Relaxed structures from a DFT study of the Rh vacancy on Al-terminated CsCl-type RhAl(111)

They can include metastable forms and reference structures, such as a clean host or a free molecule. Learned potentials proposed many of the starting structures, and made any amorphous part.

A slab (Al54Rh44), relaxed in r2SCAN with the first 45 atoms held:
98
Lattice="12.6369 0 0 6.3184 10.9439 0 0 0 24" pbc="T T F"
Al 0 0 6.5
Al 4.212 0 6.5
Al 8.425 0 6.5
Al 2.106 3.648 6.5
Al 6.318 3.648 6.5
Al 10.531 3.648 6.5
Al 4.212 7.296 6.5
Al 8.425 7.296 6.5
Al 12.637 7.296 6.5
Rh 2.106 1.216 7.36
Rh 6.318 1.216 7.36
Rh 10.531 1.216 7.36
Rh 4.212 4.864 7.36
Rh 8.425 4.864 7.36
Rh 12.637 4.864 7.36
Rh 6.318 8.512 7.36
Rh 10.531 8.512 7.36
Rh 14.743 8.512 7.36
Al 4.212 2.432 8.22
Al 8.425 2.432 8.22
Al 12.637 2.432 8.22
Al 6.318 6.08 8.22
Al 10.531 6.08 8.22
Al 14.743 6.08 8.22
Al 8.425 9.728 8.22
Al 12.637 9.728 8.22
Al 16.849 9.728 8.22
Rh 0 0 9.079
Rh 4.212 0 9.079
Rh 8.425 0 9.079
Rh 2.106 3.648 9.079
Rh 6.318 3.648 9.079
Rh 10.531 3.648 9.079
Rh 4.212 7.296 9.079
Rh 8.425 7.296 9.079
Rh 12.637 7.296 9.079
Al 2.106 1.216 9.939
Al 6.318 1.216 9.939
Al 10.531 1.216 9.939
Al 4.212 4.864 9.939
Al 8.425 4.864 9.939
Al 12.637 4.864 9.939
Al 6.318 8.512 9.939
Al 10.531 8.512 9.939
Al 14.743 8.512 9.939
Rh 4.211 2.431 10.785
Rh 8.426 2.431 10.785
Rh 12.637 2.416 10.804
Rh 6.318 6.081 10.785
Rh 10.53 6.08 10.796
Rh 14.744 6.08 10.796
Rh 8.411 9.736 10.804
Rh 12.637 9.729 10.796
Rh 16.863 9.736 10.804
Al 6.318 3.648 11.647
Al 0 0 11.748
Al 10.544 3.642 11.655
Al 14.73 3.642 11.655
Al 8.426 7.31 11.655
Al 12.637 7.296 11.655
Al 16.848 7.31 11.655
Al 10.519 10.936 11.655
Al 14.755 10.936 11.655
Rh 2.082 1.202 12.515
Rh 6.318 1.194 12.454
Rh 10.554 1.202 12.515
Rh 4.193 4.875 12.454
Rh 8.444 4.875 12.454
Rh 12.637 4.87 12.459
Rh 6.318 8.539 12.515
Rh 10.536 8.509 12.459
Rh 14.738 8.509 12.459
Al 12.637 2.422 13.444
Al 4.265 2.462 13.371
Al 8.372 2.462 13.371
Al 6.318 6.019 13.371
Al 8.416 9.733 13.444
Al 16.858 9.733 13.444
Al 10.535 6.083 13.504
Al 14.738 6.083 13.504
Al 12.637 9.723 13.504
Rh 6.318 3.648 14.153
Rh 10.538 3.647 14.164
Rh 14.735 3.647 14.163
Rh 8.427 7.303 14.164
Rh 12.637 7.296 14.162
Rh 16.847 7.303 14.164
Rh 10.526 10.938 14.164
Rh 14.748 10.938 14.163
Al 6.318 1.235 15.009
Al 4.228 4.855 15.009
Al 8.409 4.855 15.009
Al 12.637 4.876 15.005
Al 10.541 8.506 15.005
Al 14.733 8.506 15.005
Al 2.542 1.468 15.098
Al 10.095 1.468 15.098
Al 6.318 8.009 15.098

A slab (Al54Rh44), relaxed in r2SCAN with the first 45 atoms held:
98
Lattice="12.6369 0 0 6.3184 10.9439 0 0 0 24" pbc="T T F"
Al 0 0 6.5
Al 4.212 0 6.5
Al 8.425 0 6.5
Al 2.106 3.648 6.5
Al 6.318 3.648 6.5
Al 10.531 3.648 6.5
Al 4.212 7.296 6.5
Al 8.425 7.296 6.5
Al 12.637 7.296 6.5
Rh 2.106 1.216 7.36
Rh 6.318 1.216 7.36
Rh 10.531 1.216 7.36
Rh 4.212 4.864 7.36
Rh 8.425 4.864 7.36
Rh 12.637 4.864 7.36
Rh 6.318 8.512 7.36
Rh 10.531 8.512 7.36
Rh 14.743 8.512 7.36
Al 4.212 2.432 8.22
Al 8.425 2.432 8.22
Al 12.637 2.432 8.22
Al 6.318 6.08 8.22
Al 10.531 6.08 8.22
Al 14.743 6.08 8.22
Al 8.425 9.728 8.22
Al 12.637 9.728 8.22
Al 16.849 9.728 8.22
Rh 0 0 9.079
Rh 4.212 0 9.079
Rh 8.425 0 9.079
Rh 2.106 3.648 9.079
Rh 6.318 3.648 9.079
Rh 10.531 3.648 9.079
Rh 4.212 7.296 9.079
Rh 8.425 7.296 9.079
Rh 12.637 7.296 9.079
Al 2.106 1.216 9.939
Al 6.318 1.216 9.939
Al 10.531 1.216 9.939
Al 4.212 4.864 9.939
Al 8.425 4.864 9.939
Al 12.637 4.864 9.939
Al 6.318 8.512 9.939
Al 10.531 8.512 9.939
Al 14.743 8.512 9.939
Rh 4.212 2.441 10.797
Rh 8.416 2.434 10.792
Rh 12.647 2.426 10.812
Rh 6.319 6.079 10.763
Rh 10.525 6.087 10.792
Rh 14.746 6.07 10.8
Rh 8.417 9.724 10.796
Rh 12.634 9.729 10.808
Rh 16.859 9.73 10.8
Al 6.309 3.635 11.649
Al 10.544 3.641 11.637
Al 8.431 7.31 11.649
Al 4.214 -0.001 11.666
Al 12.635 0.003 11.731
Al 14.739 3.648 11.731
Al 12.642 7.298 11.661
Al 16.838 7.302 11.652
Al 14.744 10.939 11.661
Rh 8.428 4.862 12.444
Rh 2.101 1.219 12.475
Rh 6.32 1.196 12.476
Rh 10.534 1.206 12.477
Rh 4.186 4.865 12.504
Rh 12.648 4.866 12.477
Rh 6.305 8.534 12.504
Rh 10.549 8.521 12.475
Rh 14.736 8.516 12.464
Al 6.37 6.05 13.276
Al 12.658 2.42 13.394
Al 4.201 2.455 13.409
Al 14.738 6.045 13.433
Al 8.399 9.725 13.408
Al 16.878 9.75 13.433
Al 8.396 2.435 13.456
Al 10.514 6.104 13.453
Al 12.62 9.738 13.549
Rh 10.466 3.686 14.122
Rh 8.475 0.006 14.181
Rh 4.12 0.053 14.181
Rh 6.302 3.631 14.162
Rh 8.431 7.319 14.162
Rh 12.656 7.25 14.18
Rh 16.822 7.312 14.177
Al 6.326 1.198 15.004
Al 1.982 1.282 14.988
Al 10.418 1.39 15.049
Al 8.384 4.887 14.994
Al 10.55 8.515 15.003
Al 14.717 8.527 14.99
Al 12.425 4.878 15.051
Al 4.634 5.112 15.074
Al 6.314 8.024 15.073
Rh 12.564 2.474 15.744
